Relaxed point defects in Ca3Sb2Br6 (R-3m)

Each is one defect in a periodic cell, named by the atoms that it adds and removes. Nearby atoms may have rearranged, and its site needn't be the most stable one. Unless it was free, the lattice is the bulk crystal's, which may come from another functional.

Sb in place of one Br atom (Br41Ca21Sb15, charge -1, atomic moments summing to 0.4 μB), relaxed in r2SCAN+rVV10:
77
Lattice="-8.3645 -7.2438 0 2.0911 -10.8658 0 -4.1822 -2.4146 23.9764" pbc="T T T"
Ca -6.272 -10.867 0.047
Ca -2.092 -10.865 0.034
Ca -8.366 -7.246 0.036
Ca -4.184 -7.241 0.049
Ca 0.003 -7.245 0.034
Ca -4.178 -14.488 0.051
Ca -2.091 -3.627 0.051
Br -6.272 -15.7 1.612
Br -4.176 -12.069 1.623
Br -0.005 -12.074 1.612
Br -6.28 -8.449 1.623
Br -2.087 -8.45 1.609
Br -4.182 -4.83 1.627
Br 0.005 -4.84 1.621
Br 0.019 -9.67 4.693
Br -6.159 -13.383 4.802
Br -8.441 -9.719 4.759
Br -4.15 -9.591 4.764
Br -2.12 -6.039 4.838
Br -2.094 -13.385 4.862
Br -6.186 -6.007 4.872
Ca -6.262 -10.889 6.238
Ca -2.072 -10.894 6.292
Ca -8.34 -7.267 6.292
Ca 0.011 -7.262 6.314
Ca -4.104 -14.542 6.639
Ca -4.159 -7.236 6.586
Ca -2.121 -3.678 6.577
Br -6.364 -15.764 7.946
Br -8.234 -12.127 7.923
Br -4.19 -11.958 7.913
Br 0.038 -11.988 7.906
Br -6.358 -8.572 7.907
Br -1.982 -8.555 7.944
Sb -4.143 -4.893 8.668
Sb -2.321 -5.892 10.817
Sb -6.266 -13.229 11.039
Sb -2.135 -13.164 10.998
Sb -6.411 -6.044 11.007
Sb -8.414 -16.972 11.199
Sb -8.393 -9.593 11.156
Sb -4.205 -9.637 11.161
Sb -8.43 -14.411 12.495
Sb -4.161 -14.485 12.578
Sb -4.254 -7.132 12.581
Sb -2.18 -3.602 12.577
Sb -6.291 -10.875 12.706
Sb -2.145 -10.83 12.817
Sb -8.411 -7.239 12.838
Br -6.274 -15.679 16.057
Br -8.367 -12.073 16.071
Br -4.18 -12.084 16.087
Br -10.464 -8.47 16.087
Br -6.267 -8.453 16.067
Br -2.091 -8.431 16.065
Br -4.179 -4.818 16.083
Ca -8.364 -16.9 17.62
Ca -6.277 -13.278 17.649
Ca -8.361 -9.659 17.643
Ca -4.175 -9.657 17.635
Ca -6.276 -6.033 17.63
Ca -10.456 -13.276 17.65
Ca -2.093 -13.282 17.669
Br -8.365 -14.495 19.244
Br -6.269 -10.86 19.246
Br -2.086 -10.852 19.246
Br -8.367 -7.238 19.234
Br -4.189 -7.244 19.242
Br -4.193 -14.497 19.255
Br -10.447 -10.866 19.259
Br -10.447 -15.694 22.422
Br -6.272 -15.7 22.423
Br -8.368 -12.069 22.421
Br -4.18 -12.074 22.411
Br -6.276 -8.45 22.421
Br -10.453 -8.449 22.422
Br -4.183 -4.836 22.423

Br in place of one Ca atom (Br43Ca20Sb14, charge -1), loosely relaxed in r2SCAN+rVV10:
77
Lattice="-8.3645 -7.2438 0 2.0911 -10.8658 0 -4.1822 -2.4146 23.9764" pbc="T T T"
Ca -4.177 -14.457 0.018
Ca -6.271 -10.836 0.028
Ca -2.084 -10.832 0.033
Ca -0.001 -7.214 0.019
Ca -6.268 -18.079 0.061
Br -2.121 -8.394 1.533
Br -4.148 -4.783 1.515
Br -6.271 -15.647 1.574
Br -0.001 -12.069 1.56
Br -4.176 -12.046 1.573
Br -6.255 -8.432 1.567
Br -0.01 -4.798 1.556
Br -0.27 -9.667 4.497
Br -6.018 -6.039 4.492
Br -6.277 -13.23 4.645
Br -2.063 -13.301 4.684
Br -4.203 -9.714 4.74
Br -2.113 -6.034 4.743
Br -8.385 -9.672 4.757
Ca -4.22 -14.642 6.114
Ca 0.031 -7.398 6.106
Ca -2.012 -10.912 6.289
Ca -6.347 -10.811 6.304
Ca -4.271 -7.285 6.275
Ca -2.056 -3.572 6.3
Br -6.278 -16.191 7.33
Br -8.403 -12.182 7.847
Br -4.192 -12.169 7.774
Br -2.059 -8.468 7.884
Br -4.208 -4.872 7.89
Br -6.117 -8.563 8.113
Br -0.233 -12.231 8.178
Br -6.283 -14.342 9.745
Sb -8.405 -9.759 10.752
Sb -4.133 -9.827 10.82
Sb -6.251 -6.072 10.935
Sb -8.409 -16.982 10.989
Sb -2.19 -13.449 10.97
Sb -1.983 -6.163 10.964
Sb -6.27 -13.495 12.089
Sb -4.125 -7.417 12.444
Sb -8.316 -7.398 12.463
Sb -2.047 -3.689 12.486
Sb -2.11 -11.035 12.569
Sb -6.3 -10.662 12.554
Sb -8.671 -14.821 12.898
Sb -3.864 -14.838 12.906
Br -10.449 -8.497 16.029
Br -6.269 -15.768 16.063
Br -8.37 -12.174 16.062
Br -4.195 -12.123 16.059
Br -6.235 -8.512 16.068
Br -4.113 -4.938 16.107
Br -2.12 -8.52 16.154
Ca -2.076 -13.344 17.626
Ca -8.358 -9.72 17.611
Ca -8.36 -16.979 17.678
Ca -6.265 -13.351 17.669
Ca -4.194 -9.732 17.726
Ca -6.256 -6.104 17.664
Ca -10.431 -13.354 17.756
Br -4.159 -14.545 19.223
Br -2.082 -10.96 19.25
Br -10.436 -10.886 19.236
Br -6.31 -10.94 19.244
Br -8.349 -7.323 19.224
Br -8.322 -14.573 19.272
Br -4.196 -7.305 19.286
Br -10.451 -15.664 22.376
Br -6.275 -15.653 22.365
Br -8.362 -12.058 22.373
Br -4.17 -12.052 22.386
Br -10.476 -8.418 22.373
Br -6.266 -8.429 22.354
Br -4.158 -4.779 22.371
Ca -8.376 -9.621 23.967
Ca -6.257 -6.001 23.956

Br in place of one Ca atom (Br43Ca20Sb14, charge -3), loosely relaxed in r2SCAN+rVV10:
77
Lattice="-8.3645 -7.2438 0 2.0911 -10.8658 0 -4.1822 -2.4146 23.9764" pbc="T T T"
Ca -6.296 -18.066 0.148
Ca -4.209 -14.433 0.066
Ca -6.29 -10.825 0.089
Ca -0.027 -7.2 0.064
Ca -2.106 -10.807 0.228
Br -4.131 -4.747 1.441
Br -2.203 -8.278 1.528
Br -6.298 -15.63 1.627
Br -4.238 -12.063 1.648
Br 0.014 -12.128 1.611
Br -6.258 -8.414 1.577
Br -0.049 -4.789 1.552
Br -0.736 -9.753 4.299
Br -5.506 -6.101 4.31
Br -2.154 -13.549 4.741
Br -8.372 -9.998 4.711
Br -6.263 -13.469 4.799
Br -4.358 -9.961 4.759
Br -1.868 -6.297 4.882
Br -6.256 -17.149 6.141
Ca -4.362 -15.059 6.337
Ca -2.092 -11.161 6.292
Ca 0.207 -7.826 6.349
Ca -4.152 -7.523 6.284
Ca -2.073 -3.794 6.323
Ca -6.392 -11.035 6.464
Br -4.185 -12.365 7.853
Br -2.053 -8.752 7.94
Br -4.184 -5.113 7.921
Br -8.446 -12.361 7.981
Br -0.159 -12.384 8.014
Br -6.051 -8.722 8.082
Br -6.243 -15.215 8.854
Sb -8.375 -16.812 11.036
Sb -6.227 -5.948 11.03
Sb -2.087 -13.161 11.107
Sb -6.235 -13.036 11.098
Sb -8.307 -9.591 11.115
Sb -2.096 -5.944 11.107
Sb -4.182 -9.594 11.238
Sb -8.289 -14.384 12.618
Sb -8.329 -7.121 12.613
Sb -4.175 -14.405 12.651
Sb -4.153 -7.125 12.743
Sb -2.06 -3.522 12.68
Sb -2.011 -10.783 12.762
Sb -6.268 -10.701 12.876
Br -6.247 -15.664 16.093
Br -8.363 -12.036 16.084
Br -4.165 -12.047 16.077
Br -10.441 -8.419 16.085
Br -6.278 -8.364 16.108
Br -2.074 -8.397 16.068
Br -4.187 -4.787 16.107
Ca -8.358 -16.863 17.625
Ca -10.448 -13.24 17.642
Ca -6.266 -13.243 17.63
Ca -8.353 -9.619 17.638
Ca -4.177 -9.615 17.603
Ca -2.079 -13.237 17.651
Ca -6.267 -5.984 17.694
Br -8.356 -14.453 19.234
Br -10.44 -10.826 19.248
Br -6.256 -10.827 19.227
Br -2.096 -10.811 19.23
Br -4.16 -7.218 19.247
Br -4.179 -14.422 19.265
Br -8.381 -7.205 19.257
Br -6.267 -8.415 22.33
Br -10.477 -15.642 22.413
Br -6.319 -15.564 22.426
Br -8.355 -12.082 22.436
Br -10.558 -8.382 22.388
Br -4.137 -4.733 22.387
Br -4.22 -12.063 22.483
Ca -8.425 -9.586 23.931
Ca -6.257 -5.975 23.916

Br in place of one Ca atom (Br43Ca20Sb14, charge -2, atomic moments summing to 0.6 μB), relaxed in r2SCAN+rVV10:
77
Lattice="-8.3645 -7.2438 0 2.0911 -10.8658 0 -4.1822 -2.4146 23.9764" pbc="T T T"
Ca -4.197 -14.429 0.04
Ca -4.22 -7.173 0.008
Ca -6.289 -18.057 0.106
Ca -6.288 -10.816 0.058
Ca -2.106 -10.807 0.111
Ca -0.02 -7.192 0.054
Br -4.14 -4.735 1.491
Br -6.284 -15.623 1.612
Br -0.01 -12.075 1.592
Br -4.212 -12.04 1.615
Br -6.272 -8.415 1.588
Br -2.158 -8.342 1.553
Br -0.032 -4.776 1.569
Br -0.55 -9.685 4.441
Br -5.657 -6.052 4.411
Br -2.125 -13.482 4.807
Br -8.369 -9.883 4.797
Br -4.289 -9.895 4.793
Br -6.261 -13.423 4.855
Br -1.91 -6.212 4.927
Ca -2.059 -11.076 6.333
Ca -4.171 -7.45 6.309
Ca -4.28 -14.91 6.352
Ca 0.17 -7.689 6.4
Ca -2.052 -3.722 6.386
Ca -6.362 -10.962 6.457
Br -6.22 -16.986 6.635
Br -4.182 -12.276 7.919
Br -8.411 -12.247 8.048
Br -2.055 -8.666 7.987
Br -4.18 -5.052 7.984
Br -0.208 -12.334 8.136
Br -6.035 -8.682 8.137
Br -6.289 -15.011 9.011
Sb -8.386 -9.656 10.906
Sb -2.151 -13.338 11.022
Sb -4.148 -9.698 11.042
Sb -6.253 -6.093 11.017
Sb -2.088 -6.084 11.025
Sb -8.43 -16.956 11.056
Sb -6.278 -13.329 11.254
Sb -6.308 -10.722 12.631
Sb -8.354 -7.298 12.579
Sb -4.144 -7.286 12.646
Sb -2.061 -3.63 12.559
Sb -8.421 -14.572 12.69
Sb -4.129 -14.612 12.703
Sb -2.097 -10.968 12.687
Br -6.272 -15.654 16.045
Br -8.345 -12.018 16.035
Br -4.18 -12.022 16.037
Br -10.432 -8.398 16.048
Br -4.159 -4.781 16.031
Br -6.259 -8.404 16.05
Br -2.078 -8.416 16.053
Ca -8.354 -16.858 17.638
Ca -10.438 -13.23 17.609
Ca -6.264 -13.234 17.618
Ca -2.077 -13.23 17.607
Ca -8.35 -9.609 17.629
Ca -4.173 -9.612 17.63
Ca -6.257 -5.984 17.609
Br -8.357 -14.433 19.212
Br -4.167 -14.438 19.202
Br -10.447 -10.818 19.206
Br -6.263 -10.824 19.217
Br -2.086 -10.827 19.218
Br -8.343 -7.191 19.216
Br -4.167 -7.186 19.205
Br -10.474 -15.638 22.395
Br -6.304 -15.597 22.385
Br -8.37 -12.04 22.408
Br -4.197 -12.037 22.433
Br -10.512 -8.39 22.389
Br -6.274 -8.41 22.355
Br -4.153 -4.738 22.376
Ca -6.26 -5.969 23.937

Br in place of one Sb atom (Br43Ca21Sb13, charge +1, atomic moments summing to 0.4 μB), relaxed in r2SCAN+rVV10:
77
Lattice="-8.3645 -7.2438 0 2.0911 -10.8658 0 -4.1822 -2.4146 23.9764" pbc="T T T"
Ca -4.188 -14.49 0.001
Ca -6.276 -10.867 0.001
Ca -4.186 -7.246 0.001
Ca -0.004 -0.004 0.006
Br -6.282 -15.699 1.587
Br -4.186 -12.075 1.585
Br -0.008 -12.082 1.583
Br -6.273 -8.454 1.59
Br -2.093 -8.459 1.582
Br -4.189 -4.832 1.587
Br -0.006 -4.832 1.584
Br -6.269 -13.315 4.681
Br -2.117 -13.279 4.712
Br -8.368 -9.661 4.683
Br -4.18 -9.684 4.711
Br -0.032 -9.719 4.705
Br -2.13 -6.064 4.671
Br -6.299 -6.041 4.713
Ca -6.289 -10.894 6.243
Ca -0.025 -7.283 6.204
Ca -2.104 -3.639 6.227
Ca -4.202 -14.498 6.281
Ca -2.111 -10.894 6.311
Ca -8.379 -7.267 6.275
Ca -4.207 -7.263 6.256
Br -8.39 -12.139 7.799
Br -6.31 -15.71 7.896
Br -4.22 -12.097 7.909
Br 0.012 -12.102 7.912
Br -6.295 -8.485 7.892
Br -2.12 -8.449 7.9
Br -4.18 -4.838 7.894
Sb -6.093 -5.899 10.994
Sb -8.591 -16.673 11.107
Sb -8.256 -10.388 11.082
Sb -2.003 -13.228 11.152
Sb -4.216 -9.696 11.237
Sb -6.331 -13.255 11.292
Sb -2.177 -5.946 11.29
Br -8.368 -6.867 12.24
Sb -4.04 -14.489 12.741
Sb -2.043 -10.853 12.817
Sb -4.343 -7.254 12.81
Sb -8.449 -14.434 12.901
Sb -2.072 -3.56 12.888
Sb -6.202 -10.925 12.997
Br -6.265 -15.694 16.057
Br -8.372 -12.076 16.107
Br -4.157 -12.085 16.096
Br -10.439 -8.45 16.096
Br -6.285 -8.455 16.101
Br -2.119 -8.439 16.09
Br -4.161 -4.822 16.113
Ca -8.362 -16.897 17.687
Ca -10.459 -13.283 17.742
Ca -6.266 -13.291 17.708
Ca -2.074 -13.277 17.741
Ca -8.363 -9.655 17.735
Ca -4.189 -9.663 17.724
Ca -6.274 -6.031 17.705
Br -8.354 -14.501 19.277
Br -4.184 -14.492 19.286
Br -10.448 -10.865 19.306
Br -6.272 -10.88 19.285
Br -2.079 -10.85 19.279
Br -8.37 -7.226 19.28
Br -4.198 -7.249 19.291
Br -10.46 -15.695 22.395
Br -6.28 -15.701 22.391
Br -8.368 -12.075 22.393
Br -4.181 -12.077 22.393
Br -10.462 -8.455 22.398
Br -6.28 -8.457 22.392
Br -4.185 -4.83 22.397
Ca -6.277 -13.286 23.97
Ca -4.187 -9.662 23.973
Ca -6.28 -6.042 23.972
